Relaxed structures from a DFT study of Y in place of Hf paired with a vacancy of O at the 180° domain wall on (100) in polar orthorhombic (Pca21) Hf0.5Zr0.5O2

They can include metastable forms and reference structures, such as a clean host or a free molecule. Learned potentials proposed many of the starting structures, and made any amorphous part.

The defect with the wall at one place (Hf31O127YZr32, charge +1), relaxed in r2SCAN+rVV10:
191
Lattice="5.0629 5.039 0 -5.0629 5.039 0 -0.0854 -0.0874 41.9046" pbc="T T T"
Hf 0.073 4.959 0.177
Hf 0.074 9.998 0.177
O -2.865 5.805 0.583
O 2.195 5.806 0.584
O -1.26 3.454 1.253
O -1.26 8.493 1.254
O 1.255 3.615 1.363
O 1.255 8.655 1.363
O -0.512 0.826 1.921
O -0.511 5.864 1.923
Zr -2.451 4.927 2.456
Zr 2.612 4.926 2.456
Hf 0.039 2.59 2.787
Hf 0.039 7.629 2.787
O -3.135 6.675 3.226
O 1.928 6.676 3.226
O -1.199 3.963 3.854
O 3.864 3.963 3.855
O -3.751 3.949 3.992
O 1.312 3.949 3.992
O -0.624 1.585 4.514
O -0.624 6.624 4.514
Zr -2.482 2.576 5.064
Zr 2.581 2.576 5.064
Hf 0.051 4.917 5.401
Hf 0.051 9.956 5.401
O -3.169 5.89 5.878
O 1.893 5.89 5.878
O -1.207 3.544 6.457
O -1.207 8.583 6.457
O 1.308 3.548 6.619
O 1.308 8.586 6.619
O -0.632 0.876 7.138
O -0.632 5.915 7.139
Zr -2.482 4.92 7.683
Zr 2.581 4.92 7.683
Hf 0.046 2.578 8.018
Hf 0.047 7.617 8.018
O -3.176 6.641 8.509
O 1.887 6.641 8.509
O -1.211 3.943 9.077
O 3.852 3.943 9.077
O -3.757 3.947 9.239
O 1.305 3.947 9.239
O -0.632 1.575 9.768
O -0.632 6.614 9.768
Zr -2.488 2.566 10.3
Zr 2.575 2.565 10.3
Hf 0.046 4.908 10.637
Hf 0.046 9.947 10.637
O -3.171 5.877 11.132
O 1.892 5.876 11.132
O -1.213 3.541 11.7
O -1.213 8.58 11.7
O 1.302 3.53 11.851
O 1.301 8.569 11.851
O -0.619 0.856 12.412
O -0.619 5.895 12.412
Zr -2.489 4.909 12.917
Zr 2.574 4.908 12.917
Hf 0.049 2.574 13.253
Hf 0.048 7.613 13.254
O -3.143 6.663 13.733
O 1.92 6.662 13.733
O -1.225 3.914 14.33
O 3.837 3.914 14.33
O -3.773 3.966 14.442
O 1.29 3.965 14.443
O -0.528 1.615 15.087
O -0.528 6.653 15.088
Zr -2.502 2.55 15.523
Zr 2.56 2.551 15.524
Hf 0.069 4.882 15.853
Hf 0.067 9.921 15.853
O -2.878 5.733 16.247
O 2.187 5.731 16.246
O 1.2 3.323 17.011
O -1.317 3.653 17.003
O 1.2 8.362 17.007
O -1.318 8.69 17.003
O 0.181 0.717 17.734
O 0.186 5.754 17.735
Zr -2.715 4.891 18.132
Zr 2.348 4.894 18.134
Hf -0.154 2.559 18.459
Hf -0.151 7.597 18.458
O -2.119 6.684 18.89
O 2.94 6.691 18.884
O -3.945 3.964 19.563
O 1.117 3.966 19.571
O -1.403 3.923 19.692
O 3.662 3.92 19.685
O 0.487 1.603 20.242
O 0.483 6.643 20.246
Zr 2.376 2.561 20.728
Zr 2.373 7.601 20.733
Hf -0.145 4.901 21.072
Hf 4.92 4.899 21.066
O -1.994 5.879 21.587
O 3.06 5.861 21.559
O 1.119 3.533 22.17
O 1.114 8.574 22.15
O -1.399 3.529 22.319
O -1.405 8.555 22.313
O 0.54 0.87 22.834
O 0.545 5.891 22.846
Zr 2.398 4.906 23.339
Zr -2.677 4.904 23.352
Hf -0.114 2.58 23.69
Hf -0.137 7.596 23.692
O 3.122 6.622 24.194
O -1.951 6.582 24.3
O -3.953 3.919 24.737
O 1.14 3.941 24.81
O 3.661 3.942 24.908
O -1.401 3.964 24.949
O 0.602 1.564 25.444
O 0.538 6.6 25.477
Zr -2.65 2.531 25.927
Zr 2.432 2.573 25.999
Hf 4.9 4.94 26.276
Hf -0.087 4.859 26.351
O 3.137 5.936 26.84
O -1.814 6.081 27.261
O 1.16 8.615 27.312
O 1.122 3.434 27.417
O -1.405 3.516 27.515
O 3.633 3.639 27.495
O 0.702 5.76 28.031
O 0.573 0.845 28.064
Zr -2.775 4.737 28.55
Zr 2.414 4.89 28.636
Y -0.133 7.531 28.828
Hf -0.134 2.556 28.947
O 3.154 6.593 29.504
O 1.083 3.9 30.057
O -3.973 3.956 30.053
O -1.43 4.004 30.108
O 3.559 3.679 30.228
O 0.653 1.503 30.624
O 0.598 6.54 30.704
Zr 2.347 7.61 31.256
Zr 2.239 2.638 31.449
Hf -0.172 4.943 31.585
Hf 4.87 4.874 31.568
O -1.976 5.927 31.949
O 3.071 5.887 32.077
O 1.054 8.593 32.64
O 1.041 3.601 32.72
O -1.457 3.561 32.792
O 3.61 3.597 32.877
O 0.554 0.94 33.242
O 0.501 5.944 33.339
Zr -2.714 4.929 33.875
Zr 2.351 4.972 33.941
Hf -0.18 7.633 34.241
Hf -0.187 2.594 34.254
O -2.031 6.658 34.668
O 3.056 6.676 34.711
O -3.976 3.978 35.256
O 1.079 3.965 35.291
O -1.433 3.974 35.428
O 3.627 3.962 35.46
O 0.501 1.584 35.943
O 0.507 6.64 35.966
Zr -2.706 2.606 36.535
Zr 2.356 2.591 36.527
Hf -0.17 4.936 36.865
Hf 4.888 4.933 36.87
O -2.022 5.898 37.32
O 3.042 5.907 37.326
O 1.089 3.564 37.903
O 1.087 8.611 37.901
O -1.431 3.554 38.036
O -1.434 8.591 38.043
O 0.468 0.872 38.617
O 0.466 5.907 38.621
Zr -2.678 4.932 39.145
Zr 2.384 4.929 39.145
Hf -0.199 2.598 39.478
Hf -0.201 7.636 39.478
O -2.156 6.735 39.911
O 2.908 6.735 39.913
O -3.893 3.874 40.533
O 1.17 3.874 40.536
O -1.349 4.092 40.634
O 3.713 4.092 40.637
O 0.136 1.679 41.27
O 0.131 6.72 41.273
Zr -2.681 2.543 41.757
Zr 2.383 2.543 41.758

The defect with the wall at one place (Hf31O127YZr32, charge +1), relaxed in r2SCAN+rVV10:
191
Lattice="5.0629 5.039 0 -5.0629 5.039 0 -0.0854 -0.0874 41.9046" pbc="T T T"
Hf 0.102 4.934 0.139
Hf 0.101 9.974 0.139
O -2.829 5.781 0.579
O 2.236 5.779 0.578
O -1.242 3.422 1.247
O -1.241 8.461 1.246
O 1.276 3.591 1.357
O 1.276 8.63 1.355
O -0.481 0.792 1.917
O -0.48 5.831 1.917
Zr -2.427 4.9 2.414
Zr 2.635 4.902 2.415
Hf 0.054 2.567 2.747
Hf 0.056 7.605 2.746
O -3.118 6.645 3.227
O 1.946 6.65 3.224
O -1.184 3.934 3.847
O 3.879 3.933 3.842
O -3.734 3.932 3.984
O 1.326 3.926 3.987
O -0.612 1.563 4.507
O -0.613 6.599 4.507
Zr -2.47 2.548 5.022
Zr -2.471 7.586 5.017
Hf 0.057 4.889 5.367
Hf 0.058 9.932 5.36
O -3.175 5.88 5.896
O 1.896 5.864 5.874
O -1.205 8.57 6.438
O -1.201 3.524 6.453
O 1.318 3.51 6.622
O 1.314 8.553 6.601
O -0.636 0.857 7.13
O -0.646 5.901 7.125
Zr -2.484 4.897 7.641
Zr 2.585 4.895 7.637
Hf 0.045 2.555 7.995
Hf 0.024 7.612 7.97
O 1.841 6.599 8.502
O -3.208 6.574 8.592
O -1.211 3.923 9.072
O 3.846 3.923 9.054
O 1.32 3.92 9.239
O -3.764 3.959 9.204
O -0.662 6.603 9.749
O -0.669 1.55 9.752
Zr -2.531 2.517 10.214
Zr 2.567 2.564 10.291
Hf 0.057 4.91 10.597
Hf 0.027 9.938 10.615
O 1.825 5.909 11.186
O -3.319 6.065 11.461
O -1.255 8.628 11.636
O -1.231 3.438 11.683
O 1.357 8.605 11.72
O 1.278 3.562 11.891
O -0.763 5.793 12.287
O -0.666 0.817 12.406
Zr -2.421 4.737 12.819
Zr 2.608 4.864 12.954
Hf -0.031 2.566 13.167
Y 0.073 7.565 13.22
O 1.97 6.547 13.859
O -1.14 3.88 14.276
O 3.859 3.981 14.448
O 1.383 3.575 14.463
O -3.642 4.05 14.462
O -0.865 6.439 14.945
O -0.512 1.569 14.963
Zr -2.409 2.558 15.57
Zr -2.336 7.657 15.761
Hf -4.963 4.936 15.894
Hf 0.106 4.887 15.879
O -3.184 5.935 16.368
O 1.903 5.872 16.369
O -1.136 3.57 16.918
O -1.123 8.617 17.041
O 1.375 8.578 17.096
O 1.366 3.595 17.18
O -0.637 0.928 17.606
O -0.61 5.957 17.564
Zr -2.436 4.929 18.183
Zr 2.624 4.958 18.249
Hf 0.097 2.582 18.542
Hf 0.101 7.625 18.563
O -3.131 6.646 18.999
O 1.917 6.662 19.02
O -1.165 3.96 19.554
O 3.9 3.964 19.601
O -3.712 3.963 19.738
O 1.352 3.949 19.773
O -0.602 6.612 20.241
O -0.601 1.583 20.252
Zr -2.441 2.595 20.841
Zr -2.444 7.622 20.842
Hf -4.978 4.93 21.17
Hf 0.09 4.928 21.17
O -3.142 5.902 21.634
O 1.923 5.909 21.634
O -1.169 3.563 22.198
O -1.171 8.594 22.209
O 1.344 3.563 22.378
O 1.344 8.6 22.368
O -0.6 0.894 22.886
O -0.599 5.934 22.885
Zr -2.452 4.936 23.457
Zr 2.611 4.935 23.459
Hf 0.084 2.59 23.791
Hf 0.082 7.63 23.791
O -3.138 6.661 24.256
O 1.925 6.662 24.256
O -1.179 3.958 24.826
O 3.884 3.96 24.83
O -3.728 3.965 24.982
O 1.335 3.963 24.986
O -0.587 1.599 25.532
O -0.588 6.637 25.531
Zr -2.457 2.587 26.073
Zr -2.457 7.626 26.075
Hf -4.983 4.925 26.408
Hf 0.08 4.925 26.407
O -3.111 5.87 26.857
O 1.951 5.871 26.857
O -1.195 3.577 27.455
O -1.195 8.615 27.457
O 1.319 3.531 27.575
O 1.319 8.57 27.573
O -0.502 0.841 28.21
O -0.502 5.881 28.21
Zr -2.475 4.937 28.681
Zr 2.587 4.937 28.681
Hf 0.101 2.607 29.006
Hf 0.101 7.646 29.006
O -2.858 6.793 29.371
O 2.205 6.794 29.371
O -1.294 3.829 30.126
O 3.769 3.829 30.126
O -3.84 4.16 30.14
O 1.223 4.16 30.141
O 0.201 1.723 30.86
O 0.201 6.761 30.86
Zr -2.689 2.584 31.287
Zr 2.374 2.584 31.287
Hf -0.134 4.92 31.61
Hf 4.929 4.92 31.61
O -2.105 5.822 32.005
O 2.958 5.822 32.005
O 1.133 3.506 32.696
O 1.133 8.545 32.696
O -1.385 3.555 32.807
O -1.385 8.594 32.807
O 0.496 0.83 33.372
O 0.496 5.869 33.372
Zr -2.676 4.905 33.883
Zr 2.387 4.905 33.883
Hf -0.138 2.571 34.218
Hf -0.138 7.61 34.218
O -2.003 6.648 34.679
O 3.06 6.648 34.679
O -3.941 3.939 35.289
O 1.122 3.939 35.289
O -1.395 3.94 35.43
O 3.668 3.94 35.43
O 0.527 1.577 35.976
O 0.527 6.616 35.976
Zr -2.67 2.561 36.493
Zr 2.393 2.561 36.493
Hf -0.132 4.899 36.835
Hf -0.132 9.938 36.835
O -1.99 5.865 37.32
O 3.073 5.864 37.32
O 1.126 3.536 37.905
O 1.126 8.575 37.905
O -1.396 3.514 38.028
O -1.396 8.553 38.028
O 0.5 0.831 38.624
O 0.5 5.87 38.624
Zr -2.644 4.898 39.104
Zr 2.419 4.898 39.104
Hf -0.161 2.567 39.442
Hf -0.16 7.606 39.442
O -2.116 6.7 39.911
O 2.947 6.701 39.91
O -3.865 3.852 40.529
O 1.198 3.851 40.529
O -1.322 4.058 40.629
O 3.741 4.058 40.628
O 0.181 1.659 41.267
O 0.184 6.697 41.267
Zr -2.655 2.519 41.715
Zr 2.407 2.519 41.715

The defect with the wall at one place (Hf31O127YZr32, charge +1), relaxed in r2SCAN+rVV10:
191
Lattice="5.0629 5.039 0 -5.0629 5.039 0 -0.0854 -0.0874 41.9046" pbc="T T T"
Hf -4.975 4.952 0.166
Hf 0.088 4.952 0.166
O -2.847 5.798 0.584
O 2.216 5.798 0.584
O -1.247 3.444 1.253
O -1.247 8.483 1.253
O 1.268 3.609 1.363
O 1.269 8.648 1.363
O -0.493 0.816 1.923
O -0.493 5.855 1.923
Zr -2.435 4.919 2.444
Zr 2.628 4.919 2.444
Hf 0.053 2.583 2.775
Hf 0.053 7.622 2.775
O -3.119 6.668 3.228
O 1.944 6.668 3.227
O -1.185 3.955 3.853
O 3.878 3.955 3.853
O -3.736 3.944 3.991
O 1.327 3.944 3.991
O -0.608 1.58 4.515
O -0.608 6.619 4.515
Zr -2.467 2.569 5.051
Zr -2.467 7.608 5.051
Hf 0.065 4.909 5.39
Hf 0.065 9.948 5.39
O -3.155 5.883 5.88
O 1.908 5.883 5.88
O -1.193 3.539 6.456
O -1.193 8.578 6.456
O 1.323 3.539 6.617
O 1.323 8.578 6.617
O -0.617 0.868 7.14
O -0.617 5.907 7.14
Zr -2.468 4.915 7.67
Zr 2.595 4.915 7.67
Hf 0.06 2.573 8.006
Hf 0.06 7.612 8.006
O -3.162 6.636 8.511
O 1.901 6.635 8.511
O -1.197 3.936 9.076
O 3.866 3.936 9.076
O -3.743 3.943 9.236
O 1.319 3.943 9.237
O -0.617 1.571 9.769
O -0.617 6.61 9.769
Zr -2.474 2.56 10.287
Zr -2.474 7.598 10.288
Hf 0.059 4.902 10.625
Hf 0.059 9.941 10.624
O -3.159 5.872 11.133
O 1.905 5.872 11.133
O -1.2 3.537 11.699
O -1.2 8.576 11.7
O 1.315 3.524 11.85
O 1.315 8.562 11.847
O -0.607 0.849 12.412
O -0.605 5.889 12.413
Zr -2.476 4.904 12.903
Zr 2.586 4.905 12.904
Hf 0.06 2.57 13.242
Hf 0.061 7.61 13.241
O -3.128 6.658 13.732
O 1.932 6.66 13.732
O -1.214 3.909 14.33
O 3.849 3.909 14.33
O -3.761 3.968 14.44
O 1.3 3.961 14.443
O -0.511 1.611 15.085
O -0.515 6.648 15.086
Zr -2.488 2.545 15.511
Zr -2.49 7.584 15.509
Hf 0.077 4.88 15.842
Hf 0.071 9.913 15.844
O 2.211 5.72 16.238
O -2.854 5.737 16.26
O 1.218 3.316 17.022
O -1.302 3.648 17.003
O 1.21 8.354 16.997
O -1.308 8.667 17.005
O 0.185 0.722 17.724
O 0.213 5.743 17.734
Zr -2.713 4.875 18.123
Zr 2.356 4.884 18.116
Hf -0.135 2.564 18.452
Hf -0.143 7.583 18.456
O 2.96 6.69 18.863
O -2.088 6.63 18.977
O -3.956 3.952 19.534
O 1.14 3.969 19.601
O -1.404 3.947 19.697
O 3.658 3.921 19.653
O 0.526 1.601 20.228
O 0.466 6.634 20.266
Zr 2.388 7.573 20.681
Zr 2.408 2.572 20.75
Hf 4.883 4.931 21.031
Hf -0.105 4.854 21.108
O 3.087 5.913 21.559
O -1.855 6.066 21.991
O 1.147 8.605 22.079
O 1.112 3.424 22.185
O 3.618 3.633 22.246
O -1.419 3.51 22.266
O 0.541 0.832 22.823
O 0.666 5.743 22.801
Zr -2.791 4.733 23.305
Zr 2.393 4.882 23.387
Y -0.147 7.53 23.585
Hf -0.149 2.553 23.702
O 3.13 6.591 24.246
O 1.069 3.898 24.817
O -3.987 3.955 24.811
O -1.444 3.997 24.862
O 3.544 3.676 24.98
O 0.639 1.5 25.377
O 0.583 6.54 25.461
Zr 2.334 7.605 26.009
Zr 2.227 2.634 26.203
Hf -0.183 4.94 26.338
Hf 4.86 4.87 26.322
O -1.987 5.924 26.699
O 3.063 5.885 26.828
O 1.043 8.588 27.394
O -1.468 3.56 27.548
O 1.029 3.598 27.475
O 3.599 3.595 27.631
O 0.548 0.938 27.992
O 0.494 5.941 28.088
Zr -2.725 4.926 28.628
Zr 2.34 4.971 28.694
Hf -0.194 2.591 29.006
Hf -0.186 7.629 28.992
O -2.033 6.65 29.422
O 3.055 6.668 29.466
O -3.983 3.975 30.008
O 1.072 3.962 30.044
O -1.441 3.964 30.189
O 3.619 3.952 30.22
O 0.506 1.576 30.683
O 0.513 6.632 30.705
Zr -2.709 2.6 31.291
Zr 2.351 2.584 31.283
Hf -0.174 4.934 31.615
Hf 4.883 4.931 31.619
O -2.011 5.905 32.076
O 3.053 5.914 32.083
O 1.08 8.604 32.649
O 1.082 3.557 32.651
O -1.432 3.567 32.82
O -1.434 8.605 32.827
O 0.516 0.9 33.326
O 0.514 5.935 33.33
Zr -2.7 4.938 33.905
Zr 2.362 4.936 33.906
Hf -0.17 2.592 34.238
Hf -0.171 7.63 34.238
O -2.006 6.658 34.707
O 3.057 6.658 34.707
O -3.972 3.959 35.273
O 1.091 3.959 35.277
O -1.425 3.963 35.439
O 3.638 3.962 35.442
O 0.515 1.588 35.963
O 0.514 6.628 35.965
Zr -2.694 2.585 36.521
Zr 2.369 2.585 36.523
Hf -0.16 4.926 36.859
Hf 4.903 4.926 36.859
O -2.008 5.892 37.329
O 3.055 5.892 37.329
O 1.101 3.562 37.904
O 1.101 8.601 37.903
O -1.419 3.541 38.037
O -1.419 8.58 38.039
O 0.482 0.86 38.621
O 0.482 5.899 38.622
Zr -2.665 4.921 39.134
Zr 2.398 4.921 39.134
Hf -0.184 2.59 39.468
Hf -0.184 7.629 39.468
O -2.138 6.725 39.914
O 2.925 6.725 39.914
O -3.88 3.868 40.534
O 1.183 3.868 40.535
O -1.336 4.082 40.636
O 3.727 4.082 40.636
O 0.156 1.674 41.271
O 0.156 6.713 41.271
Zr -2.667 2.537 41.746
Zr 2.396 2.537 41.746

The defect with the wall at one place (Hf31O127YZr32, charge +1), relaxed in r2SCAN+rVV10:
191
Lattice="5.0629 5.039 0 -5.0629 5.039 0 -0.0854 -0.0874 41.9046" pbc="T T T"
Hf -4.956 4.952 0.158
Hf 0.107 4.952 0.158
O -2.828 5.799 0.579
O 2.235 5.799 0.579
O -1.23 3.445 1.248
O -1.23 8.484 1.248
O 1.286 3.61 1.358
O 1.286 8.649 1.358
O -0.476 0.817 1.917
O -0.476 5.856 1.917
Zr -2.419 4.921 2.436
Zr 2.644 4.921 2.436
Hf 0.068 2.585 2.768
Hf 0.068 7.624 2.768
O -3.104 6.669 3.224
O 1.959 6.669 3.224
O -1.17 3.957 3.848
O 3.893 3.957 3.848
O -3.721 3.946 3.988
O 1.341 3.946 3.988
O -0.596 1.582 4.511
O -0.596 6.621 4.511
Zr -2.454 2.571 5.045
Zr -2.454 7.61 5.045
Hf 0.077 4.912 5.384
Hf 0.077 9.951 5.384
O -3.146 5.889 5.879
O 1.917 5.889 5.879
O -1.182 3.544 6.452
O -1.182 8.583 6.452
O 1.334 3.544 6.618
O 1.334 8.583 6.618
O -0.611 0.874 7.135
O -0.611 5.913 7.135
Zr -2.459 4.921 7.667
Zr 2.604 4.921 7.667
Hf 0.066 2.578 8.002
Hf 0.066 7.617 8.002
O -3.162 6.636 8.514
O 1.902 6.637 8.513
O -1.191 3.941 9.073
O 3.872 3.94 9.072
O -3.737 3.946 9.244
O 1.326 3.945 9.245
O -0.623 1.573 9.76
O -0.623 6.612 9.76
Zr -2.47 2.564 10.287
Zr -2.47 7.604 10.288
Hf 0.058 4.91 10.623
Hf 0.058 9.948 10.621
O -3.173 5.891 11.146
O 1.891 5.888 11.142
O -1.199 3.547 11.697
O -1.199 8.586 11.695
O 1.318 3.537 11.872
O 1.316 8.577 11.868
O -0.633 0.873 12.387
O -0.633 5.913 12.387
Zr -2.479 4.918 12.908
Zr 2.585 4.92 12.907
Hf 0.048 2.574 13.244
Hf 0.05 7.615 13.243
O -3.185 6.627 13.782
O 1.882 6.637 13.765
O -1.209 3.933 14.324
O 3.855 3.933 14.319
O 1.305 3.945 14.493
O -3.752 3.955 14.493
O -0.641 1.572 15.018
O -0.641 6.601 15.018
Zr -2.489 2.558 15.526
Zr 2.578 2.567 15.524
Hf 0.037 4.897 15.865
Hf 0.042 9.951 15.871
O -3.193 5.913 16.446
O 1.873 5.866 16.375
O -1.213 8.592 16.934
O -1.214 3.539 16.954
O 1.313 3.503 17.119
O 1.298 8.562 17.084
O -0.618 0.856 17.673
O -0.655 5.906 17.661
Zr -2.505 4.899 18.148
Zr 2.56 4.915 18.136
Hf 0.047 2.592 18.518
Hf 0.044 7.602 18.463
O 1.889 6.669 18.935
O -3.191 6.53 19.274
O 3.796 3.865 19.544
O -1.227 3.945 19.559
O -3.797 3.986 19.666
O 1.302 3.962 19.687
O -0.628 1.621 20.282
O -0.506 6.675 20.385
Zr -2.515 2.549 20.71
Zr -2.419 7.632 20.86
Hf -0.043 9.93 20.994
Hf 0.122 4.885 21.123
O 2.115 5.803 21.476
O 1.257 8.518 22.132
O 1.231 3.314 22.221
O -1.315 3.648 22.188
O 3.723 3.917 22.195
O -2.026 6.442 22.621
O 0.497 0.822 22.698
O 0.341 5.509 23.072
Zr -2.747 4.749 23.365
Zr 2.28 4.914 23.439
Y -0.175 7.522 23.564
Hf -0.103 2.562 23.673
O 3.112 6.632 24.096
O -3.969 3.968 24.831
O -1.414 3.927 24.883
O 1.091 3.869 24.866
O 3.559 3.691 24.965
O 0.651 1.479 25.316
O 0.628 6.546 25.467
Zr 2.356 7.605 25.996
Zr 2.258 2.615 26.181
Hf -0.153 4.931 26.325
Hf -0.17 9.893 26.303
O -1.966 5.898 26.669
O 3.094 5.88 26.779
O 1.081 8.575 27.396
O 1.067 3.582 27.465
O -1.432 3.559 27.552
O -1.431 8.622 27.612
O 0.583 0.935 27.966
O 0.523 5.926 28.081
Zr -2.693 4.917 28.616
Zr 2.372 4.959 28.671
Hf -0.16 2.584 28.988
Hf -0.152 7.62 28.979
O -2 6.643 29.407
O 3.085 6.656 29.446
O -3.952 3.97 29.999
O 1.106 3.958 30.03
O 3.652 3.945 30.204
O -1.408 3.953 30.183
O 0.538 1.569 30.67
O 0.542 6.627 30.697
Zr -2.678 2.592 31.277
Zr 2.382 2.579 31.267
Hf -0.144 4.927 31.601
Hf 4.914 4.925 31.604
O -1.981 5.9 32.066
O 3.084 5.908 32.071
O 1.112 3.551 32.639
O 1.111 8.598 32.637
O -1.403 3.561 32.811
O -1.404 8.599 32.815
O 0.544 0.894 33.316
O 0.542 5.928 33.322
Zr -2.672 4.933 33.892
Zr 2.391 4.93 33.892
Hf -0.142 2.587 34.225
Hf -0.144 7.624 34.225
O -1.979 6.653 34.698
O 3.085 6.652 34.698
O -3.946 3.954 35.263
O 1.118 3.954 35.266
O -1.398 3.959 35.429
O 3.665 3.958 35.432
O 0.541 1.584 35.955
O 0.539 6.624 35.957
Zr -2.669 2.582 36.509
Zr 2.394 2.582 36.511
Hf -0.135 4.922 36.848
Hf 4.928 4.922 36.847
O -1.984 5.889 37.321
O 3.079 5.889 37.322
O 1.124 3.559 37.895
O 1.124 8.598 37.894
O -1.396 3.538 38.029
O -1.396 8.577 38.03
O 0.504 0.858 38.614
O 0.504 5.896 38.615
Zr -2.643 4.919 39.123
Zr 2.421 4.92 39.124
Hf -0.162 2.588 39.458
Hf -0.162 7.627 39.458
O -2.117 6.723 39.908
O 2.946 6.723 39.908
O -3.86 3.868 40.527
O 1.203 3.868 40.528
O -1.316 4.081 40.629
O 3.747 4.08 40.629
O 0.177 1.674 41.265
O 0.177 6.713 41.265
Zr -2.648 2.537 41.736
Zr 2.415 2.537 41.736

The defect with the wall at one place (Hf31O127YZr32, charge +1), relaxed in r2SCAN+rVV10:
191
Lattice="5.0629 5.039 0 -5.0629 5.039 0 -0.0854 -0.0874 41.9046" pbc="T T T"
Hf -4.939 4.946 0.163
Hf 0.124 4.946 0.163
O -2.816 5.789 0.581
O 2.247 5.789 0.581
O -1.216 3.436 1.25
O -1.216 8.474 1.25
O 1.299 3.6 1.36
O 1.299 8.64 1.36
O -0.465 0.807 1.918
O -0.465 5.846 1.918
Zr -2.408 4.91 2.441
Zr 2.655 4.91 2.441
Hf 0.079 2.575 2.771
Hf 0.079 7.614 2.771
O -3.096 6.658 3.223
O 1.968 6.658 3.223
O -1.162 3.944 3.849
O 3.901 3.944 3.849
O -3.713 3.934 3.988
O 1.35 3.933 3.988
O -0.588 1.569 4.509
O -0.588 6.608 4.509
Zr -2.448 2.557 5.047
Zr -2.448 7.596 5.047
Hf 0.082 4.898 5.385
Hf 0.082 9.937 5.385
O -3.14 5.874 5.875
O 1.922 5.874 5.875
O -1.178 8.567 6.45
O -1.178 3.528 6.45
O 1.338 3.529 6.615
O 1.338 8.567 6.614
O -0.608 0.857 7.131
O -0.608 5.896 7.131
Zr -2.457 4.904 7.667
Zr 2.606 4.904 7.667
Hf 0.068 2.561 8
Hf 0.068 7.6 8
O -3.161 6.618 8.508
O 1.902 6.618 8.507
O -1.191 3.922 9.069
O 3.871 3.922 9.068
O -3.737 3.926 9.239
O 1.326 3.926 9.239
O -0.624 1.554 9.752
O -0.624 6.593 9.753
Zr -2.473 2.543 10.284
Zr -2.472 7.582 10.285
Hf 0.054 4.889 10.618
Hf 0.054 9.928 10.618
O -3.176 5.868 11.136
O 1.887 5.868 11.135
O -1.204 3.523 11.69
O -1.203 8.563 11.689
O 1.312 3.516 11.864
O 1.312 8.554 11.861
O -0.64 0.85 12.377
O -0.64 5.888 12.377
Zr -2.485 4.893 12.903
Zr 2.578 4.896 12.903
Hf 0.04 2.552 13.236
Hf 0.042 7.59 13.236
O -3.194 6.604 13.763
O 1.871 6.607 13.761
O -1.219 3.909 14.316
O 3.845 3.907 14.311
O -3.763 3.921 14.484
O 1.298 3.916 14.489
O -0.653 1.544 15
O -0.654 6.579 15.001
Zr -2.5 2.531 15.523
Zr -2.501 7.569 15.517
Hf 0.026 4.878 15.86
Hf 0.028 9.921 15.853
O -3.211 5.865 16.4
O 1.86 5.851 16.381
O -1.229 3.514 16.945
O -1.232 8.559 16.927
O 1.289 3.494 17.119
O 1.284 8.534 17.096
O -0.667 0.844 17.627
O -0.677 5.885 17.625
Zr -2.514 4.881 18.139
Zr 2.556 4.875 18.134
Hf 0.019 2.54 18.492
Hf -0.002 7.592 18.465
O 1.817 6.582 18.996
O -3.227 6.571 19.073
O 3.819 3.896 19.545
O -1.24 3.902 19.576
O -3.791 3.942 19.689
O 1.285 3.909 19.741
O -0.693 1.528 20.253
O -0.668 6.583 20.269
Zr -2.559 2.49 20.703
Zr 2.543 2.549 20.785
Hf 0.027 4.883 21.113
Hf 0.015 9.918 21.105
O 1.815 5.862 21.678
O -3.28 5.983 21.872
O -1.278 8.621 22.133
O -1.262 3.408 22.187
O 1.319 8.55 22.192
O 1.256 3.499 22.391
O -0.603 0.789 22.941
O -0.776 5.749 22.859
Zr -2.474 4.689 23.298
Zr 2.611 4.846 23.442
Hf -0.075 2.577 23.703
Y 0.073 7.533 23.726
O 2.077 6.614 24.277
O -1.182 3.901 24.815
O 1.368 3.623 24.927
O 3.84 3.94 24.925
O -3.695 4.039 24.9
O -0.437 1.616 25.549
O -0.568 6.57 25.682
Zr -2.452 2.542 26.061
Zr -2.347 7.679 26.253
Hf 0.173 4.839 26.382
Hf -4.927 4.916 26.357
O -2.92 5.793 26.646
O 2.235 5.684 26.727
O -1.264 3.701 27.475
O 1.25 8.367 27.486
O 1.261 3.349 27.591
O -1.239 8.752 27.586
O 0.245 0.752 28.237
O 0.266 5.761 28.234
Zr -2.688 4.923 28.647
Zr 2.385 4.941 28.728
Hf -0.113 2.583 29.021
Hf -0.083 7.597 29.017
O -2.064 6.71 29.332
O 2.98 6.745 29.363
O -3.901 3.996 30.06
O 1.155 3.995 30.108
O 3.702 3.926 30.205
O -1.367 3.958 30.178
O 0.527 1.625 30.743
O 0.537 6.66 30.749
Zr -2.645 2.61 31.291
Zr 2.412 2.595 31.292
Hf -0.113 4.926 31.626
Hf 4.949 4.928 31.619
O -1.976 5.891 32.05
O 3.089 5.895 32.045
O 1.148 3.546 32.678
O 1.145 8.594 32.664
O -1.369 3.565 32.816
O -1.37 8.605 32.822
O 0.556 0.882 33.343
O 0.558 5.922 33.344
Zr -2.646 4.933 33.906
Zr 2.419 4.932 33.905
Hf -0.111 2.589 34.242
Hf -0.113 7.628 34.24
O -1.961 6.661 34.697
O 3.103 6.661 34.696
O -3.916 3.959 35.28
O 1.148 3.961 35.284
O -1.37 3.961 35.435
O 3.693 3.96 35.438
O 0.561 1.59 35.969
O 0.559 6.63 35.97
Zr -2.644 2.583 36.52
Zr 2.42 2.584 36.522
Hf -0.11 4.923 36.859
Hf -0.11 9.962 36.859
O -1.964 5.886 37.325
O 3.099 5.886 37.325
O 1.148 3.555 37.905
O 1.148 8.595 37.903
O -1.373 3.537 38.034
O -1.373 8.576 38.035
O 0.524 0.853 38.623
O 0.524 5.892 38.623
Zr -2.621 4.915 39.132
Zr 2.441 4.915 39.133
Hf -0.142 2.584 39.466
Hf -0.142 7.623 39.466
O -2.098 6.72 39.912
O 2.965 6.72 39.912
O -3.841 3.862 40.532
O 1.222 3.862 40.533
O -1.298 4.076 40.633
O 3.765 4.076 40.633
O 0.194 1.669 41.27
O 0.194 6.708 41.27
Zr -2.633 2.528 41.743
Zr 2.429 2.528 41.743
